Relaxed structures from a DFT study of B on C's site at the Si core of the Frank partial of vacancy type in SiC (P63mc)

They can include metastable forms and reference structures, such as a clean host or a free molecule. Learned potentials proposed many of the starting structures, and made any amorphous part.

The defect in the dipole's cell (BC359Si360, net moment 1 μB), relaxed in r2SCAN:
720
Lattice="15.9459 -19.0004 0.0069 16.0182 19.0004 0.1043 0 0 12.3107" pbc="T T T"
Si 19.47 -8.437 0.048
C 14.192 -6.488 0.049
C 21.251 -8.996 0.051
C 19.475 -6.55 0.071
Si 15.977 -5.93 0.067
Si 21.228 -5.871 0.073
C 16.025 -4.06 0.104
C 21.24 -4.008 0.093
C 10.707 -3.707 0.067
Si 17.787 -3.439 0.109
Si 12.546 -3.336 0.103
C 17.865 -1.566 0.148
Si 21.33 -0.92 0.142
C 8.989 2.866 0.119
Si 21.251 3.986 0.146
C 10.689 5.607 0.116
Si 7.118 5.747 0.066
C 21.277 5.848 0.106
C 16.01 5.932 0.123
Si 12.458 6.377 0.119
Si 17.771 6.572 0.115
C 7.127 7.655 0.064
C 12.467 8.257 0.096
C 17.768 8.464 0.09
Si 10.659 8.684 0.086
Si 15.991 9.08 0.09
C 10.661 10.569 0.065
C 12.689 -1.51 0.186
Si 10.979 -0.869 0.235
Si 16.126 -0.935 0.16
C 16.122 0.93 0.191
Si 14.387 1.551 0.207
Si 19.543 1.55 0.222
C 14.293 3.411 0.162
C 19.494 3.42 0.156
Si 10.734 3.747 0.154
Si 16.032 4.058 0.152
C 11.042 0.919 0.294
C 21.284 0.912 0.301
Si 9.222 1.025 0.398
Si 6.356 0.231 1.222
C 4.495 -0.356 1.343
B 25.295 0.405 1.324
C 7.997 -3.317 1.405
C 2.629 -2.901 1.442
Si 4.458 -2.305 1.416
Si 0.797 0.326 1.423
C 16.789 -16.75 1.467
C 18.621 -14.199 1.519
C 13.244 -14.027 1.499
Si 15.038 -13.482 1.511
Si 20.408 -13.518 1.547
C 15.045 -11.566 1.541
C 9.73 -11.102 1.517
Si 13.286 -10.822 1.535
C 7.944 -8.388 1.5
Si 11.512 -8.147 1.537
C 6.164 -5.674 1.475
Si 7.969 -5.223 1.461
C 30.906 -0.302 1.536
Si 27.265 0.551 1.485
C 6.351 2.286 1.478
Si 2.668 2.879 1.468
C 20.402 -11.588 1.573
Si 18.607 -10.997 1.561
C 18.596 -9.097 1.58
C 13.264 -8.93 1.553
C 23.923 -8.745 1.6
Si 16.827 -8.458 1.576
Si 22.117 -8.305 1.595
C 16.839 -6.569 1.603
C 22.115 -6.434 1.61
C 11.517 -6.265 1.556
Si 18.604 -5.939 1.613
Si 13.336 -5.832 1.591
Si 23.863 -5.706 1.6
C 18.638 -4.067 1.642
C 13.394 -3.983 1.638
C 23.837 -3.873 1.598
Si 15.178 -3.418 1.649
Si 20.386 -3.41 1.641
Si 9.815 -3.01 1.609
Si 25.494 -2.968 1.587
C 29.113 -2.926 1.565
Si 24.083 -1.081 1.551
C 27.398 2.545 1.563
Si 29.206 3.04 1.574
Si 8.039 3.309 1.631
Si 23.887 3.778 1.579
C 8.03 5.22 1.617
C 23.935 5.633 1.588
Si 25.755 5.997 1.601
Si 9.777 6.099 1.646
Si 20.416 6.506 1.642
C 9.797 7.984 1.628
Si 7.981 8.375 1.605
C 15.122 8.425 1.633
C 20.417 8.39 1.62
Si 23.995 8.721 1.607
Si 13.328 8.945 1.63
Si 18.655 9.077 1.624
C 13.317 10.847 1.607
C 18.641 10.976 1.605
Si 11.509 11.305 1.601
Si 22.202 11.415 1.601
Si 16.858 11.635 1.603
C 11.493 13.226 1.589
C 16.841 13.557 1.582
Si 13.219 14.096 1.58
Si 18.639 14.175 1.575
Si 14.978 16.76 1.553
C 15.273 -1.554 1.697
C 20.475 -1.549 1.682
Si 13.547 -0.915 1.723
Si 18.719 -0.938 1.693
C 18.69 0.926 1.747
Si 16.954 1.563 1.729
C 11.679 3.323 1.705
C 16.895 3.439 1.695
C 22.095 3.35 1.691
Si 13.41 3.992 1.696
Si 18.641 4.055 1.69
C 13.371 5.843 1.662
C 18.641 5.931 1.657
Si 15.125 6.538 1.657
C 9.949 -1.179 1.803
C 13.566 0.927 1.756
Si 11.827 1.508 1.807
Si 22.162 1.508 1.899
C 8.764 -0.068 2.046
C 7.282 -0.558 2.611
Si 7.18 -2.509 2.899
Si 3.57 0.306 2.916
Si 24.472 1.249 2.908
C 14.053 -16.687 3.005
Si 15.881 -16.095 3.013
C 15.918 -14.17 3.046
Si 12.385 -13.296 3.042
Si 8.846 -7.849 3.039
C 8.831 -5.949 3.018
Si 5.312 -4.947 3.006
C 5.346 -3.003 2.966
C 1.724 -0.323 2.953
C 3.59 2.238 2.998
Si 5.406 2.909 3.026
Si 17.716 -13.555 3.061
C 17.718 -11.636 3.093
C 12.385 -11.382 3.07
Si 15.943 -10.968 3.086
Si 21.264 -10.885 3.121
Si 10.637 -10.57 3.059
C 15.934 -9.073 3.108
C 21.251 -8.996 3.128
C 10.599 -8.678 3.07
Si 14.176 -8.366 3.1
Si 19.47 -8.436 3.126
Si 24.796 -8.038 3.139
C 14.192 -6.488 3.127
C 19.476 -6.549 3.149
C 24.796 -6.164 3.137
Si 15.977 -5.93 3.146
Si 10.659 -5.571 3.094
Si 26.514 -5.258 3.131
C 10.707 -3.707 3.144
Si 22.974 -3.324 3.147
C 26.482 -3.304 3.123
Si 28.171 -2.313 3.1
C 23.116 -1.438 3.135
C 28.105 -0.262 3.055
Si 29.982 0.36 3.079
C 24.711 3.087 3.103
Si 26.553 3.322 3.108
C 5.385 4.872 3.079
C 26.606 5.247 3.136
Si 7.118 5.747 3.143
Si 23.077 6.324 3.137
C 7.127 7.655 3.142
C 23.077 8.2 3.144
C 10.661 10.569 3.142
C 21.304 10.846 3.142
C 15.973 10.984 3.146
Si 14.174 11.557 3.141
Si 19.538 11.587 3.14
C 14.147 13.498 3.121
C 19.528 13.507 3.118
Si 15.93 14.19 3.117
C 15.906 16.119 3.095
Si 17.731 16.752 3.083
Si 21.229 -5.87 3.153
C 16.025 -4.06 3.182
C 21.242 -4.005 3.173
Si 17.787 -3.439 3.188
Si 12.546 -3.336 3.181
C 17.865 -1.566 3.228
Si 16.126 -0.935 3.238
Si 21.326 -0.92 3.236
C 8.989 2.866 3.196
C 14.293 3.411 3.24
C 19.491 3.421 3.233
Si 10.734 3.747 3.231
Si 21.25 3.986 3.223
Si 16.031 4.058 3.23
C 10.689 5.607 3.193
C 21.277 5.848 3.183
C 16.01 5.932 3.2
Si 12.458 6.377 3.196
Si 17.771 6.572 3.192
C 12.467 8.257 3.174
C 17.768 8.464 3.167
Si 10.659 8.685 3.164
Si 21.322 8.955 3.155
Si 15.991 9.08 3.168
C 12.689 -1.51 3.264
Si 10.979 -0.869 3.313
C 16.122 0.931 3.27
Si 19.525 1.549 3.299
Si 14.387 1.551 3.285
C 11.042 0.919 3.371
C 21.25 0.907 3.383
Si 9.222 1.025 3.475
Si 6.356 0.231 4.3
C 4.495 -0.356 4.421
C 16.789 -16.751 4.546
Si 7.969 -5.223 4.538
C 7.997 -3.316 4.483
C 2.629 -2.901 4.52
Si 4.458 -2.305 4.494
Si 0.798 0.325 4.503
C 25.267 0.443 4.469
Si 2.668 2.879 4.546
C 18.62 -14.199 4.597
C 13.235 -14.037 4.577
Si 15.033 -13.488 4.589
Si 20.408 -13.518 4.625
C 15.042 -11.569 4.619
C 9.731 -11.099 4.595
Si 18.607 -10.997 4.639
Si 13.286 -10.822 4.613
C 13.264 -8.93 4.632
C 7.944 -8.387 4.577
Si 11.512 -8.147 4.615
C 11.517 -6.265 4.633
C 6.164 -5.674 4.553
C 29.111 -2.929 4.643
Si 24.214 -1.101 4.631
C 30.908 -0.304 4.618
Si 27.198 0.528 4.561
C 6.351 2.286 4.556
C 27.37 2.517 4.64
Si 14.977 16.758 4.631
C 20.402 -11.588 4.651
C 18.596 -9.097 4.658
C 23.924 -8.745 4.677
Si 16.827 -8.457 4.654
Si 22.116 -8.307 4.673
C 16.84 -6.568 4.681
C 22.114 -6.439 4.688
Si 18.605 -5.939 4.691
Si 13.336 -5.832 4.669
Si 23.861 -5.713 4.68
C 18.638 -4.067 4.72
C 13.394 -3.983 4.715
C 23.839 -3.894 4.678
Si 15.177 -3.418 4.727
Si 20.386 -3.409 4.723
Si 9.815 -3.01 4.687
Si 25.487 -2.97 4.674
Si 29.192 3.026 4.651
Si 8.039 3.309 4.709
Si 23.882 3.798 4.655
C 8.03 5.22 4.695
C 23.934 5.645 4.667
C 13.371 5.843 4.74
C 18.641 5.932 4.734
Si 25.756 6.002 4.677
Si 9.777 6.099 4.724
Si 15.125 6.538 4.735
Si 20.416 6.507 4.719
C 9.797 7.984 4.705
Si 7.982 8.375 4.682
C 15.122 8.425 4.711
C 20.418 8.39 4.698
Si 23.994 8.722 4.685
Si 13.328 8.945 4.708
Si 18.655 9.077 4.702
C 13.317 10.846 4.684
C 18.641 10.976 4.683
Si 11.509 11.305 4.677
Si 22.202 11.415 4.678
Si 16.858 11.635 4.68
C 11.492 13.226 4.662
C 16.841 13.557 4.659
Si 13.218 14.095 4.657
Si 18.639 14.174 4.652
C 15.272 -1.553 4.775
C 20.472 -1.549 4.768
Si 13.546 -0.914 4.801
Si 18.718 -0.938 4.774
C 13.566 0.928 4.834
C 18.685 0.927 4.83
Si 16.952 1.563 4.81
C 11.679 3.323 4.782
C 16.894 3.44 4.773
C 22.095 3.355 4.764
Si 13.41 3.991 4.774
Si 18.64 4.056 4.767
C 9.949 -1.178 4.881
Si 11.827 1.508 4.885
Si 22.168 1.507 4.945
C 8.764 -0.068 5.124
C 7.282 -0.558 5.688
Si 24.485 1.27 5.928
C 5.346 -3.003 6.043
Si 7.18 -2.509 5.977
C 1.725 -0.324 6.031
Si 3.57 0.306 5.994
C 14.045 -16.692 6.082
Si 15.877 -16.097 6.09
C 15.915 -14.172 6.124
Si 17.714 -13.556 6.139
Si 12.383 -13.299 6.12
C 12.383 -11.385 6.147
Si 10.637 -10.57 6.137
C 10.599 -8.678 6.147
Si 8.846 -7.849 6.117
C 8.831 -5.949 6.095
Si 5.312 -4.947 6.083
C 28.07 -0.271 6.121
C 3.59 2.238 6.076
Si 5.406 2.909 6.104
C 17.717 -11.637 6.17
Si 15.942 -10.97 6.164
Si 21.264 -10.886 6.199
C 15.934 -9.074 6.186
C 21.251 -8.997 6.207
Si 14.176 -8.366 6.178
Si 19.471 -8.436 6.204
Si 24.798 -8.04 6.218
C 14.192 -6.488 6.205
C 19.477 -6.548 6.227
C 24.799 -6.169 6.216
Si 15.978 -5.93 6.223
Si 21.231 -5.868 6.23
Si 10.659 -5.571 6.172
Si 26.518 -5.262 6.212
C 10.707 -3.707 6.222
Si 22.984 -3.319 6.217
C 26.49 -3.332 6.205
Si 28.161 -2.328 6.178
C 23.143 -1.426 6.194
Si 29.969 0.356 6.151
C 24.697 3.09 6.175
Si 26.546 3.321 6.188
C 5.385 4.872 6.156
C 26.602 5.245 6.212
Si 7.118 5.747 6.221
Si 23.075 6.329 6.216
C 7.127 7.655 6.219
C 23.076 8.204 6.222
C 17.768 8.464 6.245
Si 10.66 8.684 6.241
Si 21.321 8.956 6.232
Si 15.991 9.08 6.245
C 10.663 10.567 6.219
C 21.303 10.847 6.22
C 15.973 10.983 6.223
Si 14.174 11.555 6.219
Si 19.538 11.587 6.218
C 14.146 13.497 6.199
C 19.528 13.507 6.196
Si 15.929 14.189 6.194
C 15.905 16.118 6.173
Si 17.73 16.751 6.161
C 16.025 -4.06 6.26
C 21.247 -4.003 6.25
Si 17.787 -3.439 6.266
Si 12.545 -3.336 6.258
C 17.863 -1.566 6.307
C 12.688 -1.51 6.342
Si 16.125 -0.935 6.317
Si 21.349 -0.915 6.307
C 16.12 0.93 6.349
C 8.989 2.866 6.274
C 14.293 3.411 6.318
C 19.492 3.421 6.309
Si 10.734 3.747 6.309
Si 21.25 3.987 6.298
Si 16.031 4.058 6.308
C 10.689 5.607 6.271
C 21.276 5.849 6.26
C 16.01 5.932 6.278
Si 12.458 6.377 6.274
Si 17.77 6.572 6.27
C 12.468 8.256 6.251
Si 10.978 -0.869 6.39
C 11.042 0.919 6.449
Si 14.386 1.551 6.363
Si 19.537 1.55 6.374
C 21.273 0.915 6.451
Si 9.222 1.025 6.553
Si 6.357 0.231 7.377
C 4.496 -0.357 7.498
C 25.265 0.454 7.496
C 16.786 -16.753 7.623
C 6.164 -5.674 7.63
Si 7.969 -5.223 7.616
C 7.997 -3.317 7.561
C 2.629 -2.902 7.597
Si 4.458 -2.305 7.571
Si 0.795 0.324 7.578
Si 27.192 0.528 7.634
C 6.351 2.286 7.634
Si 2.667 2.878 7.623
C 18.619 -14.2 7.674
C 13.234 -14.039 7.654
Si 15.032 -13.489 7.667
Si 20.407 -13.518 7.702
C 15.041 -11.57 7.697
C 20.401 -11.588 7.729
C 9.731 -11.099 7.672
Si 18.607 -10.997 7.716
Si 13.285 -10.823 7.69
C 18.596 -9.097 7.736
C 13.264 -8.931 7.709
Si 16.827 -8.458 7.732
C 7.944 -8.387 7.655
Si 11.512 -8.147 7.693
C 11.517 -6.265 7.711
Si 13.336 -5.832 7.746
Si 25.492 -2.973 7.748
C 29.11 -2.932 7.721
Si 24.221 -1.102 7.697
C 30.9 -0.306 7.691
C 27.368 2.518 7.717
Si 29.19 3.025 7.729
Si 23.877 3.8 7.732
C 23.933 5.647 7.743
C 11.494 13.219 7.744
C 16.841 13.556 7.737
Si 13.217 14.091 7.735
Si 18.639 14.174 7.73
Si 14.974 16.756 7.708
C 23.924 -8.747 7.755
Si 22.117 -8.307 7.751
C 16.84 -6.568 7.758
C 22.115 -6.439 7.765
Si 18.606 -5.938 7.769
Si 23.863 -5.713 7.756
C 18.64 -4.065 7.797
C 13.394 -3.983 7.793
C 23.841 -3.893 7.754
Si 15.177 -3.418 7.804
Si 20.389 -3.406 7.797
Si 9.815 -3.01 7.764
C 20.481 -1.546 7.837
Si 18.723 -0.938 7.848
Si 8.039 3.309 7.787
C 16.895 3.439 7.85
C 22.092 3.358 7.843
Si 18.641 4.056 7.844
C 8.03 5.22 7.773
C 13.372 5.843 7.818
C 18.641 5.932 7.812
Si 25.754 6.002 7.756
Si 9.778 6.099 7.801
Si 15.126 6.538 7.813
Si 20.415 6.508 7.797
C 9.798 7.984 7.783
Si 7.982 8.374 7.76
C 15.123 8.425 7.789
C 20.417 8.391 7.775
Si 23.994 8.723 7.763
Si 13.329 8.944 7.786
Si 18.655 9.078 7.779
C 13.319 10.844 7.762
C 18.641 10.977 7.76
Si 11.51 11.302 7.756
Si 22.202 11.416 7.756
Si 16.858 11.634 7.758
C 15.271 -1.554 7.853
Si 13.545 -0.914 7.879
C 13.566 0.928 7.912
C 18.692 0.927 7.904
Si 16.956 1.563 7.886
C 11.679 3.323 7.86
Si 13.41 3.991 7.852
C 9.948 -1.178 7.958
Si 11.827 1.508 7.963
Si 22.166 1.512 8.027
C 8.764 -0.068 8.201
C 7.282 -0.558 8.766
Si 24.487 1.271 8.968
C 5.346 -3.003 9.121
Si 7.18 -2.509 9.054
C 1.726 -0.324 9.106
Si 3.57 0.306 9.07
C 14.045 -16.692 9.158
Si 15.877 -16.098 9.167
C 15.915 -14.172 9.201
Si 17.714 -13.556 9.216
Si 12.382 -13.299 9.199
C 17.717 -11.637 9.248
C 12.383 -11.385 9.225
Si 15.942 -10.97 9.241
Si 10.636 -10.57 9.215
C 10.599 -8.678 9.225
Si 8.845 -7.849 9.195
C 8.831 -5.949 9.173
Si 10.659 -5.571 9.249
Si 5.312 -4.947 9.161
C 28.069 -0.271 9.193
Si 29.969 0.356 9.226
C 3.59 2.238 9.153
Si 5.406 2.909 9.181
C 24.698 3.089 9.246
C 5.385 4.872 9.234
C 15.906 16.117 9.249
Si 17.73 16.751 9.237
Si 21.264 -10.886 9.276
C 15.934 -9.074 9.263
C 21.251 -8.997 9.284
Si 14.176 -8.367 9.255
Si 19.471 -8.436 9.281
Si 24.798 -8.041 9.295
C 14.192 -6.489 9.282
C 19.477 -6.548 9.304
C 24.799 -6.17 9.293
Si 15.978 -5.93 9.3
Si 21.231 -5.868 9.307
Si 26.518 -5.262 9.289
C 16.025 -4.06 9.337
C 21.247 -4.002 9.327
C 10.707 -3.707 9.3
Si 17.787 -3.438 9.342
Si 12.545 -3.336 9.336
Si 22.984 -3.319 9.29
C 26.489 -3.332 9.285
Si 28.16 -2.328 9.255
C 23.144 -1.425 9.264
Si 26.545 3.322 9.267
C 26.602 5.245 9.29
C 10.689 5.607 9.349
Si 7.118 5.747 9.299
C 21.276 5.851 9.338
Si 23.075 6.329 9.294
Si 17.771 6.571 9.348
C 7.127 7.655 9.297
C 23.077 8.204 9.3
C 12.468 8.256 9.329
C 17.768 8.464 9.323
Si 10.66 8.684 9.319
Si 21.321 8.956 9.31
Si 15.992 9.08 9.323
C 10.663 10.566 9.298
C 21.303 10.847 9.298
C 15.974 10.983 9.301
Si 14.174 11.555 9.297
Si 19.538 11.587 9.295
C 14.146 13.497 9.277
C 19.528 13.507 9.273
Si 15.929 14.189 9.272
C 17.864 -1.566 9.38
C 12.688 -1.51 9.42
Si 16.126 -0.935 9.393
Si 21.349 -0.916 9.38
C 16.124 0.931 9.426
Si 14.388 1.551 9.441
C 8.989 2.866 9.352
C 14.293 3.411 9.395
C 19.491 3.421 9.387
Si 10.734 3.747 9.387
Si 21.248 3.99 9.377
Si 16.032 4.058 9.386
C 16.01 5.931 9.356
Si 12.458 6.377 9.352
Si 10.978 -0.869 9.468
C 11.042 0.919 9.527
C 21.272 0.914 9.527
Si 19.537 1.551 9.451
Si 9.222 1.025 9.631
Si 6.356 0.231 10.455
C 25.265 0.446 10.521
C 7.997 -3.317 10.638
Si 4.458 -2.305 10.649
C 4.495 -0.356 10.576
C 16.789 -16.751 10.699
C 13.234 -14.038 10.732
Si 15.033 -13.488 10.745
C 9.73 -11.101 10.75
C 7.944 -8.388 10.733
C 6.164 -5.674 10.708
Si 7.969 -5.223 10.694
C 2.629 -2.901 10.675
Si 0.799 0.325 10.653
Si 27.194 0.528 10.71
C 6.351 2.286 10.711
Si 2.668 2.879 10.7
C 18.62 -14.199 10.751
Si 20.408 -13.518 10.779
C 15.042 -11.57 10.775
C 20.402 -11.588 10.806
Si 18.607 -10.997 10.793
Si 13.285 -10.823 10.768
C 18.596 -9.097 10.813
C 13.264 -8.931 10.787
C 23.924 -8.746 10.833
Si 16.827 -8.457 10.809
Si 22.116 -8.307 10.828
Si 11.512 -8.148 10.771
C 16.84 -6.568 10.836
C 22.114 -6.439 10.842
C 11.517 -6.265 10.789
Si 18.605 -5.939 10.846
Si 13.336 -5.832 10.824
Si 23.862 -5.714 10.83
C 23.839 -3.895 10.829
Si 9.815 -3.01 10.842
Si 25.487 -2.97 10.822
C 29.112 -2.93 10.798
Si 24.214 -1.101 10.768
C 30.911 -0.304 10.763
C 27.369 2.516 10.794
Si 29.191 3.025 10.807
Si 23.877 3.795 10.807
C 23.933 5.643 10.82
Si 25.755 6 10.834
Si 7.982 8.375 10.838
Si 23.994 8.722 10.841
C 13.317 10.846 10.84
C 18.641 10.976 10.838
Si 11.509 11.304 10.835
Si 22.202 11.415 10.834
Si 16.858 11.635 10.836
C 11.493 13.225 10.825
C 16.841 13.557 10.815
Si 13.219 14.094 10.813
Si 18.639 14.174 10.808
Si 14.978 16.758 10.785
C 18.638 -4.066 10.874
C 13.394 -3.983 10.87
Si 15.177 -3.418 10.882
Si 20.386 -3.408 10.872
C 15.272 -1.554 10.93
C 20.472 -1.547 10.908
Si 18.719 -0.937 10.922
Si 8.039 3.309 10.864
C 11.679 3.323 10.938
C 16.895 3.439 10.928
C 22.09 3.359 10.919
Si 13.41 3.991 10.929
Si 18.642 4.055 10.923
C 8.03 5.22 10.85
C 13.372 5.843 10.896
C 18.641 5.931 10.89
Si 9.777 6.099 10.879
Si 15.125 6.538 10.891
Si 20.416 6.507 10.876
C 9.797 7.984 10.861
C 15.122 8.425 10.867
C 20.418 8.39 10.854
Si 13.329 8.945 10.863
Si 18.656 9.077 10.857
C 9.948 -1.179 11.036
Si 13.546 -0.915 10.956
C 13.566 0.927 10.989
C 18.696 0.927 10.983
Si 11.827 1.508 11.04
Si 16.958 1.563 10.964
Si 22.165 1.511 11.099
C 8.764 -0.068 11.279
C 7.282 -0.558 11.844
Si 24.46 1.253 11.986
Si 7.18 -2.509 12.132
Si 3.57 0.306 12.148
C 14.053 -16.688 12.235
Si 15.881 -16.095 12.244
Si 5.312 -4.947 12.239
C 5.346 -3.003 12.199
C 1.724 -0.323 12.184
C 3.59 2.239 12.231
C 15.918 -14.17 12.278
Si 17.716 -13.555 12.293
Si 12.383 -13.299 12.277
C 17.718 -11.636 12.325
C 12.383 -11.384 12.302
Si 15.943 -10.968 12.318
Si 10.636 -10.571 12.292
C 15.934 -9.073 12.34
C 10.599 -8.678 12.303
Si 14.176 -8.366 12.333
Si 8.846 -7.85 12.272
C 8.831 -5.949 12.251
Si 10.659 -5.571 12.327
Si 28.172 -2.312 12.331
C 23.108 -1.451 12.328
C 28.11 -0.264 12.26
Si 29.984 0.358 12.297
Si 5.406 2.909 12.259
C 24.701 3.079 12.321
Si 26.549 3.315 12.346
C 5.385 4.872 12.312
Si 15.93 14.19 12.35
C 15.906 16.119 12.327
Si 17.731 16.752 12.315
Si 21.264 -10.885 12.354
Si 24.796 -8.038 12.374
C 24.796 -6.164 12.372
Si 26.515 -5.259 12.369
Si 22.971 -3.327 12.36
C 26.484 -3.308 12.363
C 26.602 5.242 12.368
Si 23.077 6.323 12.373
C 23.077 8.2 12.379
Si 21.322 8.955 12.388
C 21.304 10.846 12.375
C 15.973 10.984 12.379
Si 14.174 11.557 12.375
Si 19.538 11.587 12.373
C 14.147 13.498 12.355
C 19.528 13.507 12.351
